Relaxed structures: R-3m Ti5Al2C3(0001) on Fm-3m Au(100)

15 cells of Ti5Al2C3(0001) on 14 of Au(100), with [1-210] along [01-2]; the film is strained by +0.5% and −3.3% in the plane and +0.9% along its normal. The learned potential PET-MAD placed the film on the substrate, for up to three pairs of terminations. DFT then relaxed up to 6 Å on each side of the interface, with the rest of the substrate held and the rest of the film rigid, and the same atoms of each slab alone.

The interface (30 Al, 84 Au, 45 C and 75 Ti atoms), relaxed in r2SCAN+rVV10:
234
Lattice="2.9074 8.722 0 -11.6294 5.8147 0 0 0 40.32" pbc="T T F"
Au -1.451 1.448 6.837
Au -7.266 4.355 6.837
Au -4.358 4.355 6.837
Au -1.451 4.355 6.837
Au -10.173 7.262 6.837
Au -7.266 7.262 6.837
Au -4.358 7.262 6.837
Au -1.451 7.262 6.837
Au 1.456 7.262 6.837
Au -10.173 10.17 6.837
Au -7.266 10.17 6.837
Au -4.358 10.17 6.837
Au -1.451 10.17 6.837
Au -7.266 13.077 6.837
Au -2.906 2.9 8.874
Au 0.001 2.9 8.874
Au -8.721 5.807 8.874
Au -5.814 5.807 8.874
Au -2.906 5.807 8.874
Au 0.001 5.807 8.874
Au -8.721 8.715 8.874
Au -5.814 8.715 8.874
Au -2.906 8.715 8.874
Au 0.001 8.715 8.874
Au -8.721 11.622 8.874
Au -5.814 11.622 8.874
Au -2.906 11.622 8.874
Au -8.721 14.529 8.874
Au -1.447 1.457 10.941
Au -7.262 4.364 10.941
Au -4.354 4.364 10.941
Au -1.447 4.364 10.941
Au -10.169 7.271 10.941
Au -7.262 7.271 10.941
Au -4.354 7.271 10.941
Au -1.447 7.271 10.941
Au 1.46 7.271 10.941
Au -10.169 10.179 10.941
Au -7.262 10.179 10.941
Au -4.354 10.179 10.941
Au -1.447 10.179 10.941
Au -7.262 13.086 10.941
Au 0.003 5.799 12.888
Au -5.806 8.755 12.941
Au 0.008 2.845 13.013
Au -2.867 2.936 13.025
Au -5.776 2.958 13.002
Au -8.73 5.788 13.026
Au -5.794 5.837 12.998
Au -2.86 5.899 13.003
Au -8.713 8.673 12.95
Au -0.048 8.713 13.03
Au 2.873 8.675 13.012
Au -2.876 8.772 13.009
Au -8.716 11.594 12.975
Au -5.786 11.657 12.995
Au -1.228 4.492 14.983
Au 1.214 7.057 14.994
Au -4.416 7.439 14.989
Au -10.02 10.001 15.036
Au -7.196 10.127 15.039
Au -7.382 12.969 15.045
Au -1.494 1.326 15.061
Au -7.17 4.425 15.074
Au -4.142 4.537 15.067
Au -10.197 7.137 15.097
Au -7.292 7.307 15.053
Au -4.365 10.286 15.084
Au -1.495 10.294 15.064
Au -1.589 7.373 15.428
Au -5.912 8.858 17.35
Au -0.138 2.042 17.403
Au -5.102 3.558 17.424
Au 0.617 5.12 17.41
Au -9.822 5.5 17.446
Au -8.859 8.394 17.363
Au -2.944 9.336 17.4
Au -8.019 11.31 17.411
Au -5.093 11.793 17.416
Au -2.174 4.237 17.487
Au -6.876 5.973 17.455
Au -3.833 6.535 17.47
Au 1.757 7.865 17.487
Au -0.139 10.025 17.458
Ti -10.521 8.987 19.548
Ti -7.612 9.556 19.544
Ti -1.819 2.562 19.586
Ti -6.665 4.298 19.58
Ti -3.764 4.872 19.599
Ti -0.864 5.443 19.6
Ti -11.487 6.073 19.576
Ti -8.58 6.652 19.56
Ti -5.678 7.208 19.564
Ti -2.801 7.797 19.61
Ti 0.142 8.397 19.597
Ti -4.71 10.123 19.554
Ti -1.812 10.682 19.588
Ti -9.576 11.887 19.573
Ti -6.662 12.463 19.568
C -9.239 10.143 20.649
C -1.495 0.823 20.677
C -3.438 3.14 20.682
C -0.523 3.743 20.666
C -8.282 4.909 20.663
C -5.381 5.476 20.674
C -2.476 6.053 20.684
C 0.432 6.644 20.668
C -10.209 7.25 20.654
C -7.296 7.818 20.652
C -4.395 8.384 20.668
C -1.493 8.959 20.683
C -6.333 10.717 20.651
C -3.437 11.286 20.669
C -8.279 13.054 20.667
Ti -0.196 1.998 21.971
Ti -5.055 3.73 21.976
Ti -2.145 4.312 21.982
Ti 0.771 4.902 21.97
Ti -9.891 5.49 21.967
Ti -6.989 6.066 21.968
Ti -4.086 6.637 21.979
Ti -1.175 7.221 21.973
Ti 1.739 7.806 21.975
Ti -8.918 8.398 21.96
Ti -6.017 8.973 21.964
Ti -3.113 9.551 21.977
Ti -0.203 10.13 21.981
Ti -7.953 11.3 21.962
Ti -5.052 11.876 21.967
C -1.815 2.573 23.266
C -6.666 4.318 23.264
C -3.759 4.897 23.267
C -0.848 5.48 23.267
C -11.507 6.065 23.264
C -8.601 6.648 23.262
C -5.697 7.227 23.264
C -2.788 7.805 23.269
C 0.12 8.386 23.268
C -10.537 8.972 23.261
C -7.631 9.554 23.26
C -4.727 10.133 23.263
C -1.819 10.713 23.267
C -9.569 11.878 23.262
C -6.664 12.461 23.261
Ti -1.5 0.839 24.357
Ti -3.439 3.165 24.357
Ti -0.531 3.747 24.357
Ti -8.284 4.91 24.357
Ti -5.377 5.491 24.357
Ti -2.47 6.072 24.357
Ti 0.438 6.654 24.357
Ti -10.222 7.235 24.357
Ti -7.315 7.817 24.357
Ti -4.408 8.398 24.357
Ti -1.5 8.98 24.357
Ti -9.253 10.143 24.357
Ti -6.346 10.724 24.357
Ti -3.439 11.306 24.357
Ti -8.284 13.05 24.357
Al -0.21 2.01 26.651
Al -5.056 3.754 26.651
Al -2.149 4.336 26.651
Al 0.759 4.917 26.651
Al -9.902 5.498 26.651
Al -6.994 6.08 26.651
Al -4.087 6.661 26.651
Al -1.18 7.243 26.651
Al 1.728 7.824 26.651
Al -8.932 8.406 26.651
Al -6.025 8.987 26.651
Al -3.118 9.569 26.651
Al -0.21 10.15 26.651
Al -7.963 11.313 26.651
Al -5.056 11.895 26.651
Ti -1.494 0.839 28.911
Ti -3.433 3.165 28.911
Ti -0.525 3.746 28.911
Ti -8.278 4.909 28.911
Ti -5.371 5.491 28.911
Ti -2.463 6.072 28.911
Ti 0.444 6.654 28.911
Ti -10.216 7.235 28.911
Ti -7.309 7.816 28.911
Ti -4.402 8.398 28.911
Ti -1.494 8.979 28.911
Ti -9.247 10.142 28.911
Ti -6.34 10.724 28.911
Ti -3.432 11.305 28.911
Ti -8.278 13.05 28.911
C -1.814 2.58 30.066
C -6.659 4.324 30.066
C -3.752 4.906 30.066
C -0.845 5.487 30.066
C -11.505 6.069 30.066
C -8.598 6.65 30.066
C -5.69 7.232 30.066
C -2.783 7.813 30.066
C 0.124 8.395 30.066
C -10.536 8.976 30.066
C -7.629 9.558 30.066
C -4.721 10.139 30.066
C -1.814 10.72 30.066
C -9.567 11.883 30.066
C -6.66 12.465 30.066
Ti -0.196 1.995 31.234
Ti -5.041 3.74 31.234
Ti -2.134 4.321 31.234
Ti 0.773 4.903 31.234
Ti -9.887 5.484 31.234
Ti -6.98 6.066 31.234
Ti -4.072 6.647 31.234
Ti -1.165 7.229 31.234
Ti 1.742 7.81 31.234
Ti -8.918 8.392 31.234
Ti -6.01 8.973 31.234
Ti -3.103 9.554 31.234
Ti -0.196 10.136 31.234
Ti -7.949 11.299 31.234
Ti -5.041 11.88 31.234
Al -1.47 0.817 33.48
Al -3.408 3.143 33.48
Al -0.501 3.724 33.48
Al -8.254 4.887 33.48
Al -5.347 5.469 33.48
Al -2.439 6.05 33.48
Al 0.468 6.631 33.48
Al -10.192 7.213 33.48
Al -7.285 7.794 33.48
Al -4.377 8.376 33.48
Al -1.47 8.957 33.48
Al -9.223 10.12 33.48
Al -6.316 10.702 33.48
Al -3.408 11.283 33.48
Al -8.254 13.028 33.48

The strained slab of R-3m Ti5Al2C3(0001) alone (30 Al, 45 C and 75 Ti atoms), relaxed in r2SCAN+rVV10:
150
Lattice="2.9074 8.722 0 -11.6294 5.8147 0 0 0 28" pbc="T T F"
Ti -1.805 2.559 7.075
Ti -6.65 4.303 7.075
Ti -3.743 4.885 7.075
Ti -0.836 5.466 7.075
Ti -11.496 6.048 7.075
Ti -8.589 6.629 7.075
Ti -5.681 7.211 7.075
Ti -2.774 7.792 7.075
Ti 0.133 8.374 7.075
Ti -10.527 8.955 7.075
Ti -7.62 9.537 7.075
Ti -4.712 10.118 7.075
Ti -1.805 10.7 7.075
Ti -9.558 11.863 7.075
Ti -6.65 12.444 7.075
C -1.49 0.825 8.126
C -3.428 3.15 8.126
C -0.52 3.732 8.126
C -8.273 4.895 8.126
C -5.366 5.476 8.126
C -2.459 6.058 8.126
C 0.449 6.639 8.126
C -10.211 7.221 8.126
C -7.304 7.802 8.126
C -4.397 8.384 8.126
C -1.49 8.965 8.126
C -9.242 10.128 8.126
C -6.335 10.71 8.126
C -3.428 11.291 8.126
C -8.273 13.035 8.126
Ti -0.198 1.987 9.453
Ti -5.044 3.731 9.453
Ti -2.136 4.313 9.453
Ti 0.771 4.894 9.453
Ti -9.889 5.476 9.453
Ti -6.982 6.057 9.453
Ti -4.074 6.639 9.453
Ti -1.167 7.22 9.453
Ti 1.74 7.802 9.453
Ti -8.92 8.383 9.453
Ti -6.013 8.964 9.453
Ti -3.105 9.546 9.453
Ti -0.198 10.127 9.453
Ti -7.951 11.29 9.453
Ti -5.044 11.872 9.453
C -1.813 2.569 10.743
C -6.658 4.313 10.743
C -3.751 4.895 10.743
C -0.844 5.476 10.743
C -11.504 6.058 10.743
C -8.597 6.639 10.743
C -5.689 7.221 10.743
C -2.782 7.802 10.743
C 0.126 8.383 10.743
C -10.535 8.965 10.743
C -7.627 9.546 10.743
C -4.72 10.128 10.743
C -1.813 10.709 10.743
C -9.566 11.872 10.743
C -6.658 12.454 10.743
Ti -1.496 0.834 11.833
Ti -3.434 3.16 11.833
Ti -0.527 3.741 11.833
Ti -8.28 4.904 11.833
Ti -5.372 5.486 11.833
Ti -2.465 6.067 11.833
Ti 0.443 6.649 11.833
Ti -10.218 7.23 11.833
Ti -7.31 7.811 11.833
Ti -4.403 8.393 11.833
Ti -1.496 8.974 11.833
Ti -9.249 10.137 11.833
Ti -6.341 10.719 11.833
Ti -3.434 11.3 11.833
Ti -8.28 13.045 11.833
Al -0.206 2.004 14.127
Al -5.051 3.749 14.127
Al -2.144 4.33 14.127
Al 0.763 4.912 14.127
Al -9.897 5.493 14.127
Al -6.989 6.075 14.127
Al -4.082 6.656 14.127
Al -1.175 7.237 14.127
Al 1.733 7.819 14.127
Al -8.928 8.4 14.127
Al -6.02 8.982 14.127
Al -3.113 9.563 14.127
Al -0.206 10.145 14.127
Al -7.959 11.308 14.127
Al -5.051 11.889 14.127
Ti -1.49 0.834 16.386
Ti -3.428 3.159 16.386
Ti -0.52 3.741 16.386
Ti -8.273 4.904 16.386
Ti -5.366 5.485 16.386
Ti -2.459 6.067 16.386
Ti 0.449 6.648 16.386
Ti -10.212 7.23 16.386
Ti -7.304 7.811 16.386
Ti -4.397 8.393 16.386
Ti -1.49 8.974 16.386
Ti -9.242 10.137 16.386
Ti -6.335 10.719 16.386
Ti -3.428 11.3 16.386
Ti -8.273 13.044 16.386
C -1.809 2.575 17.541
C -6.655 4.319 17.541
C -3.747 4.9 17.541
C -0.84 5.482 17.541
C -11.5 6.063 17.541
C -8.593 6.645 17.541
C -5.686 7.226 17.541
C -2.778 7.808 17.541
C 0.129 8.389 17.541
C -10.531 8.971 17.541
C -7.624 9.552 17.541
C -4.717 10.134 17.541
C -1.809 10.715 17.541
C -9.562 11.878 17.541
C -6.655 12.46 17.541
Ti -0.191 1.99 18.709
Ti -5.037 3.734 18.709
Ti -2.129 4.316 18.709
Ti 0.778 4.897 18.709
Ti -9.882 5.479 18.709
Ti -6.975 6.06 18.709
Ti -4.067 6.642 18.709
Ti -1.16 7.223 18.709
Ti 1.747 7.805 18.709
Ti -8.913 8.386 18.709
Ti -6.006 8.967 18.709
Ti -3.098 9.549 18.709
Ti -0.191 10.13 18.709
Ti -7.944 11.293 18.709
Ti -5.037 11.875 18.709
Al -1.466 0.811 20.956
Al -3.404 3.137 20.956
Al -0.496 3.719 20.956
Al -8.249 4.882 20.956
Al -5.342 5.463 20.956
Al -2.435 6.045 20.956
Al 0.473 6.626 20.956
Al -10.188 7.208 20.956
Al -7.28 7.789 20.956
Al -4.373 8.37 20.956
Al -1.466 8.952 20.956
Al -9.218 10.115 20.956
Al -6.311 10.696 20.956
Al -3.404 11.278 20.956
Al -8.249 13.022 20.956

The interface (30 Al, 84 Au, 45 C and 75 Ti atoms), relaxed in r2SCAN+rVV10:
234
Lattice="2.9074 8.722 0 -11.6294 5.8147 0 0 0 40.32" pbc="T T F"
Au -1.451 1.448 6.966
Au -7.266 4.355 6.966
Au -4.358 4.355 6.966
Au -1.451 4.355 6.966
Au -10.173 7.262 6.966
Au -7.266 7.262 6.966
Au -4.358 7.262 6.966
Au -1.451 7.262 6.966
Au 1.456 7.262 6.966
Au -10.173 10.17 6.966
Au -7.266 10.17 6.966
Au -4.358 10.17 6.966
Au -1.451 10.17 6.966
Au -7.266 13.077 6.966
Au -2.906 2.9 9.003
Au 0.001 2.9 9.003
Au -8.721 5.807 9.003
Au -5.814 5.807 9.003
Au -2.906 5.807 9.003
Au 0.001 5.807 9.003
Au -8.721 8.715 9.003
Au -5.814 8.715 9.003
Au -2.906 8.715 9.003
Au 0.001 8.715 9.003
Au -8.721 11.622 9.003
Au -5.814 11.622 9.003
Au -2.906 11.622 9.003
Au -8.721 14.529 9.003
Au -1.447 1.457 11.071
Au -7.262 4.364 11.071
Au -4.354 4.364 11.071
Au -1.447 4.364 11.071
Au -10.169 7.271 11.071
Au -7.262 7.271 11.071
Au -4.354 7.271 11.071
Au -1.447 7.271 11.071
Au 1.46 7.271 11.071
Au -10.169 10.179 11.071
Au -7.262 10.179 11.071
Au -4.354 10.179 11.071
Au -1.447 10.179 11.071
Au -7.262 13.086 11.071
Au -2.892 8.719 13.022
Au -2.916 2.891 13.123
Au -11.595 5.839 13.109
Au -0.001 5.752 13.097
Au -8.693 5.888 13.106
Au 0.026 8.681 13.084
Au -5.769 8.814 13.138
Au -8.715 11.639 13.079
Au -2.952 11.647 13.128
Au -5.788 11.691 13.124
Au 0.009 2.884 13.173
Au -2.917 5.791 13.18
Au -5.774 5.883 13.157
Au -8.69 8.753 13.158
Au -1.589 10.025 15.072
Au -1.523 1.32 15.175
Au -4.454 4.263 15.185
Au 1.439 4.376 15.233
Au -7.337 4.565 15.18
Au -1.287 7.131 15.188
Au 1.537 7.203 15.161
Au -10.067 7.309 15.233
Au -4.139 7.581 15.183
Au -7.248 10.364 15.158
Au -7.278 13.19 15.201
Au -1.524 4.227 15.253
Au -7.048 7.48 15.254
Au -4.376 10.426 15.557
Au -8.94 11.674 17.435
Au -0.267 5.421 17.47
Au -11.051 5.89 17.497
Au -8.129 6.337 17.508
Au -2.438 7.842 17.544
Au 0.548 8.33 17.485
Au -5.981 12.076 17.451
Au -1.265 2.509 17.605
Au -6.074 4.052 17.557
Au -3.184 4.824 17.55
Au -5.212 7.002 17.586
Au -9.947 8.774 17.615
Au -6.933 9.287 17.619
Au -1.32 10.61 17.656
Al 1.013 6.536 19.426
Al -7.709 12.858 19.422
Al -0.995 0.686 19.468
Al -2.895 3.083 19.519
Al 0.037 3.678 19.483
Al -7.751 4.666 19.472
Al -4.836 5.314 19.514
Al -1.911 5.991 19.463
Al -9.704 7.004 19.477
Al -6.825 7.566 19.511
Al -3.961 8.301 19.503
Al -1.016 8.829 19.503
Al -8.663 10.014 19.468
Al -5.737 10.543 19.506
Al -2.966 11.102 19.522
Ti -1.259 2.406 21.713
Ti -6.111 4.141 21.735
Ti -3.201 4.738 21.728
Ti -0.293 5.316 21.711
Ti -10.963 5.882 21.71
Ti -8.053 6.453 21.724
Ti -5.146 7.047 21.737
Ti -2.244 7.639 21.73
Ti 0.666 8.22 21.711
Ti -9.98 8.787 21.705
Ti -7.078 9.365 21.724
Ti -4.174 9.956 21.708
Ti -1.263 10.549 21.732
Ti -9.017 11.7 21.703
Ti -6.118 12.276 21.722
C 0.354 1.813 22.876
C -4.491 3.563 22.897
C -1.58 4.146 22.884
C 1.323 4.721 22.872
C -9.348 5.296 22.884
C -6.436 5.879 22.898
C -3.526 6.471 22.9
C -0.619 7.053 22.883
C 2.285 7.628 22.874
C -8.373 8.203 22.883
C -5.465 8.789 22.894
C -2.556 9.378 22.893
C 0.356 9.96 22.884
C -7.406 11.111 22.884
C -4.498 11.696 22.89
Ti -0.935 0.646 24.03
Ti -2.868 2.975 24.038
Ti 0.037 3.554 24.028
Ti -7.728 4.711 24.04
Ti -4.813 5.298 24.046
Ti -1.901 5.882 24.038
Ti 1.002 6.461 24.028
Ti -9.662 7.038 24.032
Ti -6.756 7.621 24.041
Ti -3.845 8.21 24.045
Ti -0.933 8.79 24.037
Ti -8.694 9.946 24.031
Ti -5.785 10.528 24.038
Ti -2.876 11.113 24.042
Ti -7.728 12.854 24.032
Al -1.242 2.363 26.317
Al -6.088 4.108 26.317
Al -3.18 4.689 26.317
Al -0.273 5.271 26.317
Al -10.933 5.852 26.317
Al -8.026 6.434 26.317
Al -5.119 7.015 26.317
Al -2.211 7.596 26.317
Al 0.696 8.178 26.317
Al -9.964 8.759 26.317
Al -7.057 9.341 26.317
Al -4.149 9.922 26.317
Al -1.242 10.504 26.317
Al -8.995 11.667 26.317
Al -6.088 12.248 26.317
Ti -0.922 0.623 28.612
Ti -2.861 2.949 28.612
Ti 0.047 3.531 28.612
Ti -7.706 4.694 28.612
Ti -4.799 5.275 28.612
Ti -1.892 5.857 28.612
Ti 1.016 6.438 28.612
Ti -9.644 7.02 28.612
Ti -6.737 7.601 28.612
Ti -3.83 8.183 28.612
Ti -0.922 8.764 28.612
Ti -8.675 9.927 28.612
Ti -5.768 10.508 28.612
Ti -2.861 11.09 28.612
Ti -7.706 12.834 28.612
C 0.365 1.794 29.705
C -4.48 3.538 29.705
C -1.573 4.12 29.705
C 1.335 4.701 29.705
C -9.326 5.283 29.705
C -6.418 5.864 29.705
C -3.511 6.446 29.705
C -0.604 7.027 29.705
C 2.304 7.609 29.705
C -8.357 8.19 29.705
C -5.449 8.771 29.705
C -2.542 9.353 29.705
C 0.365 9.934 29.705
C -7.388 11.097 29.705
C -4.48 11.679 29.705
Ti -1.253 2.379 30.997
Ti -6.099 4.123 30.997
Ti -3.191 4.704 30.997
Ti -0.284 5.286 30.997
Ti -10.944 5.867 30.997
Ti -8.037 6.449 30.997
Ti -5.13 7.03 30.997
Ti -2.222 7.612 30.997
Ti 0.685 8.193 30.997
Ti -9.975 8.775 30.997
Ti -7.068 9.356 30.997
Ti -4.16 9.938 30.997
Ti -1.253 10.519 30.997
Ti -9.006 11.682 30.997
Ti -6.099 12.264 30.997
C -0.934 0.635 32.32
C -2.872 2.961 32.32
C 0.036 3.543 32.32
C -7.717 4.706 32.32
C -4.81 5.287 32.32
C -1.903 5.869 32.32
C 1.005 6.45 32.32
C -9.655 7.032 32.32
C -6.748 7.613 32.32
C -3.841 8.195 32.32
C -0.934 8.776 32.32
C -8.686 9.939 32.32
C -5.779 10.521 32.32
C -2.872 11.102 32.32
C -7.717 12.846 32.32
Ti 0.352 1.806 33.401
Ti -4.493 3.551 33.401
Ti -1.586 4.132 33.401
Ti 1.321 4.714 33.401
Ti -9.339 5.295 33.401
Ti -6.431 5.877 33.401
Ti -3.524 6.458 33.401
Ti -0.617 7.04 33.401
Ti 2.291 7.621 33.401
Ti -8.37 8.203 33.401
Ti -5.462 8.784 33.401
Ti -2.555 9.365 33.401
Ti 0.352 9.947 33.401
Ti -7.401 11.11 33.401
Ti -4.493 11.691 33.401

The strained slab of R-3m Ti5Al2C3(0001) alone (30 Al, 45 C and 75 Ti atoms), relaxed in r2SCAN+rVV10:
150
Lattice="2.9074 8.722 0 -11.6294 5.8147 0 0 0 28" pbc="T T F"
Al -0.934 0.779 7.046
Al -2.872 3.105 7.046
Al 0.036 3.687 7.046
Al -7.717 4.849 7.046
Al -4.81 5.431 7.046
Al -1.903 6.012 7.046
Al 1.005 6.594 7.046
Al -9.656 7.175 7.046
Al -6.748 7.757 7.046
Al -3.841 8.338 7.046
Al -0.934 8.92 7.046
Al -8.687 10.083 7.046
Al -5.779 10.665 7.046
Al -2.872 11.246 7.046
Al -7.717 12.99 7.046
Ti -1.244 2.508 9.278
Ti -6.089 4.253 9.278
Ti -3.182 4.834 9.278
Ti -0.275 5.416 9.278
Ti -10.935 5.997 9.278
Ti -8.027 6.579 9.278
Ti -5.12 7.16 9.278
Ti -2.213 7.742 9.278
Ti 0.695 8.323 9.278
Ti -9.966 8.905 9.278
Ti -7.058 9.486 9.278
Ti -4.151 10.068 9.278
Ti -1.244 10.649 9.278
Ti -8.997 11.812 9.278
Ti -6.089 12.393 9.278
C -2.534 1.343 10.45
C 0.373 1.925 10.45
C -4.473 3.669 10.45
C -1.565 4.251 10.45
C 1.342 4.832 10.45
C -9.318 5.414 10.45
C -6.411 5.995 10.45
C -3.503 6.577 10.45
C -0.596 7.158 10.45
C 2.311 7.739 10.45
C -8.349 8.321 10.45
C -5.442 8.902 10.45
C -2.534 9.484 10.45
C -7.38 11.228 10.45
C -4.473 11.81 10.45
Ti -0.915 0.757 11.596
Ti -2.854 3.083 11.596
Ti 0.054 3.665 11.596
Ti -7.699 4.828 11.596
Ti -4.792 5.409 11.596
Ti -1.884 5.99 11.596
Ti 1.023 6.572 11.596
Ti -9.637 7.153 11.596
Ti -6.73 7.735 11.596
Ti -3.823 8.316 11.596
Ti -0.915 8.898 11.596
Ti -8.668 10.061 11.596
Ti -5.761 10.642 11.596
Ti -2.854 11.224 11.596
Ti -7.699 12.968 11.596
Al -1.226 2.483 13.874
Al -6.072 4.227 13.874
Al -3.164 4.809 13.874
Al -0.257 5.39 13.874
Al -10.917 5.972 13.874
Al -8.01 6.553 13.874
Al -5.103 7.135 13.874
Al -2.195 7.716 13.874
Al 0.712 8.298 13.874
Al -9.948 8.879 13.874
Al -7.041 9.461 13.874
Al -4.133 10.042 13.874
Al -1.226 10.624 13.874
Al -8.979 11.787 13.874
Al -6.072 12.368 13.874
Ti -0.906 0.743 16.169
Ti -2.845 3.069 16.169
Ti 0.063 3.651 16.169
Ti -7.69 4.814 16.169
Ti -4.783 5.395 16.169
Ti -1.875 5.976 16.169
Ti 1.032 6.558 16.169
Ti -9.628 7.139 16.169
Ti -6.721 7.721 16.169
Ti -3.814 8.302 16.169
Ti -0.906 8.884 16.169
Ti -8.659 10.047 16.169
Ti -5.752 10.628 16.169
Ti -2.845 11.21 16.169
Ti -7.69 12.954 16.169
C -2.526 1.332 17.261
C 0.381 1.914 17.261
C -4.464 3.658 17.261
C -1.557 4.24 17.261
C 1.35 4.821 17.261
C -9.31 5.402 17.261
C -6.402 5.984 17.261
C -3.495 6.565 17.261
C -0.588 7.147 17.261
C 2.32 7.728 17.261
C -8.341 8.31 17.261
C -5.433 8.891 17.261
C -2.526 9.473 17.261
C -7.372 11.217 17.261
C -4.464 11.799 17.261
Ti -1.237 2.498 18.554
Ti -6.083 4.243 18.554
Ti -3.175 4.824 18.554
Ti -0.268 5.406 18.554
Ti -10.928 5.987 18.554
Ti -8.021 6.569 18.554
Ti -5.114 7.15 18.554
Ti -2.206 7.732 18.554
Ti 0.701 8.313 18.554
Ti -9.959 8.895 18.554
Ti -7.052 9.476 18.554
Ti -4.144 10.057 18.554
Ti -1.237 10.639 18.554
Ti -8.99 11.802 18.554
Ti -6.083 12.383 18.554
C -0.917 0.755 19.876
C -2.856 3.081 19.876
C 0.052 3.663 19.876
C -7.701 4.826 19.876
C -4.794 5.407 19.876
C -1.887 5.989 19.876
C 1.021 6.57 19.876
C -9.639 7.152 19.876
C -6.732 7.733 19.876
C -3.825 8.314 19.876
C -0.917 8.896 19.876
C -8.67 10.059 19.876
C -5.763 10.64 19.876
C -2.856 11.222 19.876
C -7.701 12.966 19.876
Ti -2.539 1.345 20.957
Ti 0.368 1.926 20.957
Ti -4.477 3.671 20.957
Ti -1.57 4.252 20.957
Ti 1.337 4.833 20.957
Ti -9.323 5.415 20.957
Ti -6.415 5.996 20.957
Ti -3.508 6.578 20.957
Ti -0.601 7.159 20.957
Ti 2.307 7.741 20.957
Ti -8.354 8.322 20.957
Ti -5.446 8.904 20.957
Ti -2.539 9.485 20.957
Ti -7.385 11.23 20.957
Ti -4.477 11.811 20.957
